Relaxed surfaces of CuBHg2Se4 (I-42m)

Miller indices refer to the conventional cell with roughly a = 5.6 Å, c = 11.3 Å. A slab's termination, or an adsorbate's site, needn't be the most stable one. Unless it was free, the lattice is the bulk crystal's, which may come from another functional.

A (001) slab (3 B, 3 Cu, 6 Hg and 12 Se atoms), relaxed in r2SCAN+rVV10:
24
Lattice="5.5619 0 0 0 5.5619 0 0 0 31.4829" pbc="T T F"
Hg 0 2.781 8.213
Se 3.679 1.336 8.721
Se 1.883 4.226 8.721
Cu 0 0 9.815
B 2.781 2.781 9.977
Se 1.474 1.591 11.096
Se 4.088 3.971 11.096
Hg 2.781 0 12.755
Hg 0 2.781 12.95
Se 4.293 1.212 14.611
Se 1.269 4.35 14.611
B 0 0 15.741
Cu 2.781 2.781 15.741
Se 1.269 1.212 16.872
Se 4.293 4.35 16.872
Hg 0 2.781 18.533
Hg 2.781 0 18.728
Se 4.088 1.591 20.387
Se 1.474 3.971 20.387
B 2.781 2.781 21.506
Cu 0 0 21.668
Se 1.883 1.336 22.762
Se 3.679 4.226 22.762
Hg 0 2.781 23.27

A (110) slab (10 B, 10 Cu, 20 Hg and 40 Se atoms), relaxed in r2SCAN+rVV10:
80
Lattice="7.8657 0 0 0 11.5619 0 0 0 33.8043" pbc="T T F"
Se 7.008 4.702 7.228
Se 4.79 10.483 7.228
Hg 0.738 2.887 7.619
Hg 3.195 8.668 7.619
Se 2.138 1.139 8.622
Se 1.795 6.92 8.622
Se 5.948 1.276 8.899
Se 5.85 7.057 8.899
B 6.953 5.436 9.026
B 4.845 11.217 9.026
Cu 0.156 0.345 9.606
Cu 3.777 6.126 9.606
Hg 1.528 2.669 10.729
Se 7.688 4.744 10.743
Hg 2.405 8.45 10.729
Se 4.11 10.525 10.743
Hg 5.639 2.843 10.979
Hg 6.159 8.624 10.979
Se 3.678 4.521 11.33
Se 0.255 10.302 11.33
Se 1.8 1.153 12.917
Se 2.133 6.934 12.917
Cu 4.005 0.08 13.016
Se 6.2 1.115 12.958
B 3.854 5.733 13.016
Cu 7.793 5.861 13.016
Se 5.599 6.896 12.958
B 0.078 11.514 13.016
Se 3.931 4.657 14.778
Se 0.002 10.438 14.778
Hg 1.988 2.884 14.91
Hg 5.923 2.892 14.893
Hg 1.945 8.665 14.91
Hg 5.876 8.673 14.893
Se 0.016 4.662 15.146
Se 3.917 10.443 15.146
B 3.914 0.014 16.902
Cu 7.822 0.04 16.902
Se 2.154 1.144 16.902
Se 5.652 1.168 16.902
B 0.019 5.795 16.902
Cu 3.976 5.82 16.902
Se 1.779 6.925 16.902
Se 6.146 6.949 16.902
Se 0.016 4.662 18.658
Se 3.917 10.443 18.658
Hg 1.988 2.884 18.894
Hg 5.923 2.892 18.911
Hg 1.945 8.665 18.894
Hg 5.876 8.673 18.911
Se 3.931 4.657 19.026
Se 0.002 10.438 19.026
Cu 4.005 0.08 20.789
Se 6.2 1.115 20.846
B 3.854 5.733 20.789
Cu 7.793 5.861 20.789
Se 5.599 6.896 20.846
B 0.078 11.514 20.789
Se 1.8 1.153 20.887
Se 2.133 6.934 20.887
Se 3.678 4.521 22.474
Se 0.255 10.302 22.474
Hg 5.639 2.843 22.826
Hg 6.159 8.624 22.826
Hg 1.528 2.669 23.076
Se 7.688 4.744 23.061
Hg 2.405 8.45 23.076
Se 4.11 10.525 23.061
Cu 0.156 0.345 24.198
Cu 3.777 6.126 24.198
B 6.953 5.436 24.778
B 4.845 11.217 24.778
Se 5.948 1.276 24.905
Se 5.85 7.057 24.905
Se 2.138 1.139 25.183
Se 1.795 6.92 25.183
Hg 0.738 2.887 26.185
Hg 3.195 8.668 26.185
Se 7.008 4.702 26.576
Se 4.79 10.483 26.576

A (110) slab (3 B, 3 Cu, 6 Hg and 12 Se atoms), relaxed in r2SCAN+rVV10 with the first 8 atoms held:
24
Lattice="6.9919 0 0 -2.5676 6.5034 0 0 0 24.1842" pbc="T T F"
B 0 0 11.003
Se 0.053 2.086 11.003
Cu 2.212 3.252 11.003
Se 2.504 5.688 11.003
Se -1.634 5.868 12.757
Hg 3.496 0 12.969
Hg -1.284 3.252 12.969
Se 3.146 2.617 13.181
Se 0.316 2.494 6.839
Se 2.221 5.293 6.839
B 1.927 3.446 7.537
Cu 6.641 0.239 7.569
Se 3.153 2.612 8.867
Hg -1.218 3.187 8.893
Hg 1.013 6.466 8.893
Se -1.579 5.831 9.31
Se 0.294 2.392 14.955
B 2.221 3.246 14.963
Se 2.308 5.351 14.955
Cu -2.397 6.388 15.051
Hg -1.426 3.643 16.384
Hg 0.513 6.492 16.384
Se 3.117 2.636 16.678
Se -1.774 5.964 17.341

A (211) slab (5 B, 5 Cu, 10 Hg and 20 Se atoms), relaxed in r2SCAN+rVV10 with the first 15 atoms held:
40
Lattice="6.9919 0 0 0.3554 10.5181 0 0 0 26.9474" pbc="T T F"
Hg 6.064 5.296 11.326
Se 3.501 5.806 11.76
Cu 4.78 1.545 11.933
Se 2.621 2.627 12.369
Hg 3.851 8.312 12.541
Se 1.289 8.981 12.582
B 2.568 4.561 13.149
Se 0.647 5.317 13.454
Hg 1.284 0.81 13.757
Se 5.713 1.32 14.191
Cu 0.355 7.577 14.365
Se 5.188 8.658 14.801
Hg 6.064 3.826 14.973
Se 3.501 4.494 15.014
B 4.78 0.075 15.581
Se 4.601 1.571 7.156
Cu 6.427 0.572 8.075
Se 2.677 3.965 8.366
B 4.315 2.917 8.603
Hg 4.144 10.186 8.892
Se 1.468 10.198 9.324
Se 0.244 7.146 9.691
Cu 2.102 5.717 9.864
Hg 1.317 2.331 10.061
Se 5.616 2.958 10.11
B 0.436 8.902 10.71
Se 5.517 9.795 11.037
Se 2.841 0.842 15.913
Hg 3.943 6.87 16.425
Se 1.321 7.235 16.516
Cu 2.715 3.128 16.933
Hg 1.359 9.797 16.898
Se 0.479 4.134 17.244
Se 5.606 0.061 17.437
B 0.36 6.101 18.098
Hg 5.62 2.755 18.235
Se 5.486 6.869 18.49
Se 3.343 2.684 19.214
Hg 3.503 5.27 19.287
Se 1.256 6.362 19.841
